Relaxed structures from a DFT study of Al at the Σ9 (221)[1-10] symmetric tilt grain boundary in fcc Rh

They can include metastable forms and reference structures, such as a clean host or a free molecule. Learned potentials proposed many of the starting structures, and made any amorphous part.

A bicrystal and its third vector (AlRh151), relaxed in r2SCAN:
152
Lattice="5.3749 8.0623 0.0024 -5.3749 8.0623 0.0025 -0.0001 0.0075 24.6025" pbc="T T T"
Rh 0.669 2.048 0.543
Rh -2.015 10.11 0.545
Rh 0.669 10.11 0.545
Rh 3.36 10.11 0.543
Rh -0.673 4.208 1.1
Rh 2.013 4.206 1.102
Rh -0.673 12.271 1.119
Rh 2.016 12.269 1.102
Rh -2.017 6.542 1.681
Rh 0.671 6.542 1.683
Rh 3.358 6.546 1.677
Rh 0.671 14.609 1.68
Rh -3.361 8.726 2.362
Rh -0.673 8.725 2.364
Rh 2.016 8.726 2.36
Rh 4.702 8.727 2.364
Rh 0.67 2.916 3.012
Rh -2.023 10.972 3.018
Rh 0.677 10.972 3.018
Rh 3.359 10.978 3.012
Rh -3.362 5.168 3.606
Rh -0.673 5.166 3.604
Rh 2.016 5.168 3.608
Rh -0.673 13.23 3.599
Rh -4.705 7.393 4.243
Rh -2.017 7.39 4.245
Rh 0.671 7.39 4.248
Rh 3.359 7.393 4.243
Rh -0.673 1.563 4.904
Rh -3.356 9.634 4.897
Rh -0.673 9.635 4.909
Rh 2.01 9.634 4.895
Rh -2.019 3.829 5.516
Rh 0.673 3.829 5.519
Rh -2.012 11.897 5.519
Rh 0.666 11.897 5.519
Rh -0.673 6.048 6.151
Rh -3.368 6.052 6.15
Rh 2.023 6.052 6.153
Rh -0.673 14.128 6.159
Rh -4.705 8.266 6.796
Rh -2.018 8.267 6.783
Rh 0.672 8.267 6.783
Rh 3.359 8.266 6.793
Rh -0.673 2.46 7.394
Rh -3.365 10.516 7.394
Rh -0.673 10.534 7.398
Rh 2.019 10.516 7.391
Rh -2.022 4.704 8.052
Rh 0.676 4.704 8.054
Rh -2.008 12.79 8.053
Rh 0.662 12.79 8.053
Rh -3.355 6.929 8.694
Rh -0.673 6.93 8.695
Rh 2.009 6.929 8.696
Al -0.673 14.978 8.761
Rh 0.667 1.109 9.284
Rh -2.021 9.185 9.283
Rh 0.676 9.185 9.283
Rh 3.362 9.171 9.284
Rh -0.673 3.371 9.924
Rh 2.02 3.378 9.931
Rh -0.673 11.439 9.93
Rh 2.009 11.441 9.931
Rh -2.015 5.547 10.623
Rh 0.67 5.547 10.626
Rh 3.363 5.546 10.619
Rh 0.666 13.608 10.622
Rh -3.365 7.899 11.192
Rh -0.673 7.896 11.186
Rh 2.019 7.899 11.194
Rh 4.702 7.887 11.195
Rh 0.667 1.998 11.751
Rh -2.018 10.057 11.751
Rh 0.672 10.057 11.751
Rh 3.363 10.061 11.751
Rh -3.359 6.039 12.847
Rh -0.673 6.036 12.845
Rh 2.014 6.039 12.849
Rh -0.673 14.091 12.844
Rh -2.017 3.875 13.396
Rh 0.671 3.875 13.399
Rh -2.017 11.933 13.401
Rh 0.671 11.933 13.401
Rh -0.673 1.544 13.985
Rh -3.361 9.596 13.983
Rh -0.673 9.599 13.98
Rh 2.016 9.596 13.98
Rh -4.705 7.418 14.664
Rh -2.018 7.417 14.665
Rh 0.672 7.417 14.668
Rh 3.359 7.418 14.664
Rh -3.362 5.165 15.31
Rh -0.673 5.165 15.308
Rh 2.016 5.165 15.313
Rh -0.673 13.227 15.31
Rh 0.671 2.916 15.906
Rh -2.017 10.977 15.906
Rh 0.671 10.977 15.906
Rh 3.358 10.978 15.906
Rh -0.673 8.753 16.546
Rh 2.014 8.755 16.548
Rh 4.702 8.755 16.548
Rh -3.36 8.755 16.55
Rh -2.016 6.512 17.202
Rh 0.67 6.512 17.204
Rh 3.358 6.513 17.202
Rh 0.671 14.575 17.205
Rh 2.015 4.25 17.817
Rh -0.673 4.25 17.815
Rh -0.673 12.313 17.815
Rh 2.014 12.312 17.817
Rh -2.017 10.095 18.45
Rh 0.671 10.095 18.45
Rh 0.671 2.033 18.451
Rh 3.358 10.095 18.451
Rh -3.361 7.878 19.08
Rh -0.673 7.878 19.081
Rh 2.015 7.878 19.083
Rh 4.702 7.878 19.081
Rh -2.017 5.615 19.693
Rh 0.671 5.615 19.695
Rh 3.358 5.615 19.693
Rh 0.671 13.677 19.695
Rh -0.673 3.374 20.352
Rh 2.014 3.373 20.355
Rh -0.673 11.438 20.351
Rh 2.015 11.436 20.355
Rh 0.671 1.15 20.995
Rh -2.017 9.213 20.994
Rh 0.671 9.213 20.994
Rh 3.358 9.212 20.995
Rh -3.36 6.962 21.584
Rh -0.673 6.962 21.584
Rh 2.015 6.962 21.586
Rh -0.673 15.025 21.587
Rh -2.016 4.713 22.232
Rh 0.67 4.713 22.234
Rh -2.015 12.775 22.235
Rh 0.669 12.775 22.235
Rh -0.673 2.528 22.914
Rh -3.36 10.591 22.922
Rh -0.673 10.591 22.919
Rh 2.014 10.591 22.919
Rh -4.704 8.253 23.501
Rh -2.017 8.255 23.497
Rh 0.672 8.255 23.497
Rh 3.358 8.253 23.498
Rh -3.359 6.093 24.053
Rh -0.673 6.095 24.053
Rh 2.013 6.093 24.055
Rh -0.673 14.154 24.056

A bicrystal and its third vector (Rh152), relaxed in r2SCAN:
152
Lattice="5.3749 8.0623 0 -5.3749 8.0623 0 0 0 24.6048" pbc="T T T"
Rh 0.672 2.044 0.546
Rh -2.016 10.107 0.546
Rh 0.672 10.107 0.546
Rh 3.359 10.107 0.546
Rh -0.672 4.205 1.104
Rh 2.016 4.205 1.104
Rh -0.672 12.268 1.104
Rh 2.016 12.268 1.104
Rh -2.016 6.543 1.682
Rh 0.672 6.543 1.682
Rh 3.359 6.543 1.682
Rh 0.672 14.605 1.682
Rh -3.359 8.726 2.368
Rh -0.672 8.726 2.368
Rh 2.016 8.726 2.368
Rh 4.703 8.726 2.368
Rh 0.672 2.914 3.015
Rh -2.016 10.976 3.015
Rh 0.672 10.976 3.015
Rh 3.359 10.976 3.015
Rh -3.359 5.165 3.607
Rh -0.672 5.165 3.607
Rh 2.016 5.165 3.607
Rh -0.672 13.227 3.607
Rh -4.703 7.388 4.248
Rh -2.016 7.388 4.248
Rh 0.672 7.388 4.248
Rh 3.359 7.388 4.248
Rh -0.672 1.567 4.906
Rh -3.359 9.629 4.906
Rh -0.672 9.629 4.906
Rh 2.016 9.629 4.906
Rh -2.016 3.83 5.518
Rh 0.672 3.83 5.518
Rh -2.016 11.892 5.518
Rh 0.672 11.892 5.518
Rh -3.359 6.047 6.151
Rh -0.672 6.047 6.151
Rh 2.016 6.047 6.151
Rh -0.672 14.109 6.151
Rh -4.703 8.264 6.784
Rh -2.016 8.264 6.784
Rh 0.672 8.264 6.784
Rh 3.359 8.264 6.784
Rh -0.672 2.464 7.396
Rh -3.359 10.527 7.396
Rh -0.672 10.527 7.396
Rh 2.016 10.527 7.396
Rh -2.016 4.706 8.055
Rh 0.672 4.706 8.055
Rh -2.016 12.768 8.055
Rh 0.672 12.768 8.055
Rh -3.359 6.929 8.696
Rh -0.672 6.929 8.696
Rh 2.016 6.929 8.696
Rh -0.672 14.991 8.696
Rh 0.672 1.117 9.288
Rh -2.016 9.18 9.288
Rh 0.672 9.18 9.288
Rh 3.359 9.18 9.288
Rh -0.672 3.368 9.935
Rh 2.016 3.368 9.935
Rh -0.672 11.43 9.935
Rh 2.016 11.43 9.935
Rh -2.016 5.55 10.62
Rh 0.672 5.55 10.62
Rh 3.359 5.55 10.62
Rh 0.672 13.613 10.62
Rh -3.359 7.888 11.199
Rh -0.672 7.888 11.199
Rh 2.016 7.888 11.199
Rh 4.703 7.888 11.199
Rh 0.672 1.987 11.756
Rh -2.016 10.049 11.756
Rh 0.672 10.049 11.756
Rh 3.359 10.049 11.756
Rh -3.359 6.018 12.849
Rh -0.672 6.018 12.849
Rh 2.016 6.018 12.849
Rh -0.672 14.08 12.849
Rh -2.016 3.857 13.406
Rh 0.672 3.857 13.406
Rh -2.016 11.919 13.406
Rh 0.672 11.919 13.406
Rh -0.672 1.519 13.985
Rh -3.359 9.582 13.985
Rh -0.672 9.582 13.985
Rh 2.016 9.582 13.985
Rh -4.703 7.399 14.67
Rh -2.016 7.399 14.67
Rh 0.672 7.399 14.67
Rh 3.359 7.399 14.67
Rh -3.359 5.149 15.317
Rh -0.672 5.149 15.317
Rh 2.016 5.149 15.317
Rh -0.672 13.211 15.317
Rh 0.672 2.898 15.909
Rh -2.016 10.96 15.909
Rh 0.672 10.96 15.909
Rh 3.359 10.96 15.909
Rh -3.359 8.737 16.55
Rh -0.672 8.737 16.55
Rh 2.016 8.737 16.55
Rh 4.703 8.737 16.55
Rh -2.016 6.495 17.208
Rh 0.672 6.495 17.208
Rh 3.359 6.495 17.208
Rh 0.672 14.558 17.208
Rh -0.672 4.233 17.821
Rh 2.016 4.233 17.821
Rh -0.672 12.295 17.821
Rh 2.016 12.295 17.821
Rh 0.672 2.016 18.454
Rh -2.016 10.078 18.454
Rh 0.672 10.078 18.454
Rh 3.359 10.078 18.454
Rh -3.359 7.861 19.087
Rh -0.672 7.861 19.087
Rh 2.016 7.861 19.087
Rh 4.703 7.861 19.087
Rh -2.016 5.598 19.699
Rh 0.672 5.598 19.699
Rh 3.359 5.598 19.699
Rh 0.672 13.66 19.699
Rh -0.672 3.357 20.357
Rh 2.016 3.357 20.357
Rh -0.672 11.419 20.357
Rh 2.016 11.419 20.357
Rh 0.672 1.134 20.998
Rh -2.016 9.196 20.998
Rh 0.672 9.196 20.998
Rh 3.359 9.196 20.998
Rh -3.359 6.945 21.59
Rh -0.672 6.945 21.59
Rh 2.016 6.945 21.59
Rh -0.672 15.007 21.59
Rh -2.016 4.695 22.237
Rh 0.672 4.695 22.237
Rh -2.016 12.757 22.237
Rh 0.672 12.757 22.237
Rh -0.672 2.512 22.923
Rh -3.359 10.574 22.923
Rh -0.672 10.574 22.923
Rh 2.016 10.574 22.923
Rh -4.703 8.236 23.501
Rh -2.016 8.236 23.501
Rh 0.672 8.236 23.501
Rh 3.359 8.236 23.501
Rh -3.359 6.075 24.059
Rh -0.672 6.075 24.059
Rh 2.016 6.075 24.059
Rh -0.672 14.138 24.059

A bicrystal and its third vector (AlRh75), relaxed in r2SCAN:
76
Lattice="5.3749 0 0 2.6874 8.0623 0.0071 0 0.0216 24.5983" pbc="T T T"
Rh 3.359 2.057 0.545
Rh 6.049 2.057 0.545
Rh 2.017 4.221 1.125
Rh 4.704 4.212 1.107
Rh 6.047 6.55 1.683
Rh 3.361 6.55 1.683
Rh 2.017 0.67 2.357
Rh 4.704 0.668 2.364
Rh 3.358 2.916 3.017
Rh 6.05 2.916 3.018
Rh 2.017 5.169 3.606
Rh 4.704 5.174 3.615
Rh 3.362 7.397 4.249
Rh 6.046 7.397 4.249
Rh 2.017 1.583 4.894
Rh 4.704 1.561 4.903
Rh 3.363 3.832 5.525
Rh 6.045 3.832 5.525
Rh 2.017 6.057 6.162
Rh 4.704 6.06 6.16
Rh 0.669 0.205 6.796
Rh 3.364 0.205 6.796
Rh 4.704 2.438 7.395
Rh 2.017 2.466 7.395
Rh 3.357 4.718 8.058
Rh 6.051 4.718 8.058
Rh 4.704 6.929 8.703
Al 7.392 6.912 8.749
Rh 0.675 1.115 9.281
Rh 3.358 1.115 9.281
Rh 2.017 3.389 9.938
Rh 4.704 3.374 9.923
Rh 3.353 5.541 10.629
Rh 6.056 5.542 10.628
Rh 4.705 7.905 11.186
Rh 7.392 7.89 11.184
Rh 0.671 1.998 11.752
Rh 3.363 1.998 11.752
Rh 2.017 6.045 12.845
Rh 4.704 6.059 12.848
Rh 3.362 3.887 13.392
Rh 6.046 3.887 13.393
Rh 2.016 1.556 13.983
Rh 4.704 1.561 13.991
Rh 3.361 7.436 14.665
Rh 6.047 7.436 14.665
Rh 2.017 5.181 15.305
Rh 4.704 5.183 15.31
Rh 3.361 2.936 15.908
Rh 6.047 2.936 15.908
Rh 2.017 0.714 16.545
Rh 4.704 0.711 16.545
Rh 3.361 6.533 17.201
Rh 6.048 6.533 17.201
Rh 2.017 4.273 17.814
Rh 4.704 4.274 17.819
Rh 3.36 2.056 18.449
Rh 6.048 2.056 18.449
Rh 4.704 7.899 19.08
Rh 7.392 7.9 19.081
Rh 3.36 5.639 19.696
Rh 6.048 5.639 19.696
Rh 2.017 3.4 20.354
Rh 4.704 3.4 20.355
Rh 0.673 1.175 20.991
Rh 3.36 1.175 20.991
Rh 4.704 6.989 21.587
Rh 7.392 6.99 21.586
Rh 3.36 4.741 22.236
Rh 6.048 4.741 22.236
Rh 2.017 2.552 22.912
Rh 4.704 2.553 22.914
Rh 0.672 0.223 23.5
Rh 3.361 0.223 23.499
Rh 4.704 6.123 24.054
Rh 7.391 6.122 24.055

A bicrystal and its third vector (Rh76), relaxed in r2SCAN:
76
Lattice="5.3749 0 0 2.6874 8.0623 0 0 0 24.605" pbc="T T T"
Rh 3.359 2.05 0.545
Rh 6.047 2.05 0.545
Rh 2.016 4.212 1.103
Rh 4.703 4.212 1.103
Rh 3.359 6.546 1.684
Rh 6.047 6.546 1.684
Rh 2.016 0.669 2.366
Rh 4.703 0.669 2.366
Rh 3.359 2.917 3.014
Rh 6.047 2.917 3.014
Rh 2.016 5.167 3.608
Rh 4.703 5.167 3.608
Rh 3.359 7.39 4.246
Rh 6.047 7.39 4.246
Rh 2.016 1.568 4.905
Rh 4.703 1.568 4.905
Rh 3.359 3.829 5.519
Rh 6.047 3.829 5.519
Rh 2.016 6.047 6.151
Rh 4.703 6.047 6.151
Rh 0.672 0.202 6.784
Rh 3.359 0.202 6.784
Rh 2.016 2.463 7.397
Rh 4.703 2.463 7.397
Rh 3.359 4.703 8.056
Rh 6.047 4.703 8.056
Rh 4.703 6.926 8.694
Rh 7.39 6.926 8.694
Rh 0.672 1.114 9.289
Rh 3.359 1.114 9.289
Rh 2.016 3.362 9.936
Rh 4.703 3.362 9.936
Rh 3.359 5.548 10.618
Rh 6.047 5.548 10.618
Rh 4.703 7.882 11.199
Rh 7.39 7.882 11.199
Rh 0.672 1.981 11.757
Rh 3.359 1.981 11.757
Rh 2.016 6.013 12.848
Rh 4.703 6.013 12.848
Rh 3.359 3.85 13.406
Rh 6.047 3.85 13.406
Rh 2.016 1.517 13.987
Rh 4.703 1.517 13.987
Rh 3.359 7.393 14.669
Rh 6.047 7.393 14.669
Rh 2.016 5.145 15.316
Rh 4.703 5.145 15.316
Rh 3.359 2.895 15.911
Rh 6.047 2.895 15.911
Rh 2.016 0.672 16.549
Rh 4.703 0.672 16.549
Rh 3.359 6.495 17.208
Rh 6.047 6.495 17.208
Rh 2.016 4.233 17.821
Rh 4.703 4.233 17.821
Rh 0.672 2.016 18.454
Rh 3.359 2.016 18.454
Rh 4.703 7.86 19.086
Rh 7.39 7.86 19.086
Rh 3.359 5.599 19.7
Rh 6.047 5.599 19.7
Rh 2.016 3.359 20.359
Rh 4.703 3.359 20.359
Rh 0.672 1.136 20.997
Rh 3.359 1.136 20.997
Rh 4.703 6.948 21.591
Rh 7.39 6.948 21.591
Rh 3.359 4.7 22.239
Rh 6.047 4.7 22.239
Rh 2.016 2.515 22.921
Rh 4.703 2.515 22.921
Rh 0.672 0.181 23.502
Rh 3.359 0.181 23.502
Rh 4.703 6.081 24.06
Rh 7.39 6.081 24.06

A bicrystal and its third vector (AlRh37), relaxed in r2SCAN:
38
Lattice="2.6874 0 0 0 8.0623 0.0092 0.0001 0.0282 24.5901" pbc="T T T"
Rh 0.671 2.068 0.542
Rh 2.015 4.221 1.132
Rh 0.671 6.554 1.677
Rh 2.015 0.669 2.347
Rh 0.671 2.909 3.022
Rh 2.015 5.174 3.612
Rh 0.671 7.41 4.243
Rh 2.015 1.572 4.898
Rh 0.671 3.828 5.53
Rh 2.015 6.065 6.135
Rh 0.671 0.192 6.823
Rh 2.015 2.446 7.401
Rh 0.671 4.774 8.052
Al 2.015 6.939 8.747
Rh 0.671 1.105 9.281
Rh 2.015 3.425 9.917
Rh 0.672 5.59 10.595
Rh 2.016 7.933 11.217
Rh 0.672 2.04 11.736
Rh 2.014 6.052 12.834
Rh 0.67 3.894 13.399
Rh 2.015 1.556 13.969
Rh 0.671 7.438 14.655
Rh 2.015 5.186 15.299
Rh 0.671 2.938 15.903
Rh 2.015 0.713 16.533
Rh 0.671 6.537 17.193
Rh 2.015 4.277 17.807
Rh 0.671 2.058 18.44
Rh 2.015 7.904 19.071
Rh 0.671 5.643 19.688
Rh 2.015 3.404 20.347
Rh 0.671 1.177 20.98
Rh 2.015 6.995 21.58
Rh 0.671 4.745 22.228
Rh 2.015 2.552 22.899
Rh 0.671 0.231 23.497
Rh 2.015 6.127 24.046

A bicrystal and its third vector (Rh38), relaxed in r2SCAN:
{"group": "Pnnm", "cell": {"a": 8.062, "b": 24.605, "c": 2.687}, "sites": [["Rh", "2c", 0, 0.5, 0], ["Rh", "4g", 0.0043, 0.7722, 0], ["Rh", "4g", 0.0555, 0.0506, 0.5], ["Rh", "4g", 0.0619, 0.6815, 0.5], ["Rh", "4g", 0.1091, 0.3966, 0], ["Rh", "4g", 0.1118, 0.8725, 0], ["Rh", "4g", 0.1666, 0.5774, 0.5], ["Rh", "4g", 0.167, 0.1538, 0.5], ["Rh", "4g", 0.2249, 0.9743, 0], ["Rh", "4g", 0.2276, 0.2948, 0]]}
